Relaxed crystal structures

Co2N (Pnnm), relaxed in PBEsol:
{"group": "Pnnm", "cell": {"a": 4.488, "b": 4.212, "c": 2.795}, "sites": [["Co", "4g", 0.3256, 0.2692, 0], ["N", "2a", 0, 0, 0]]}
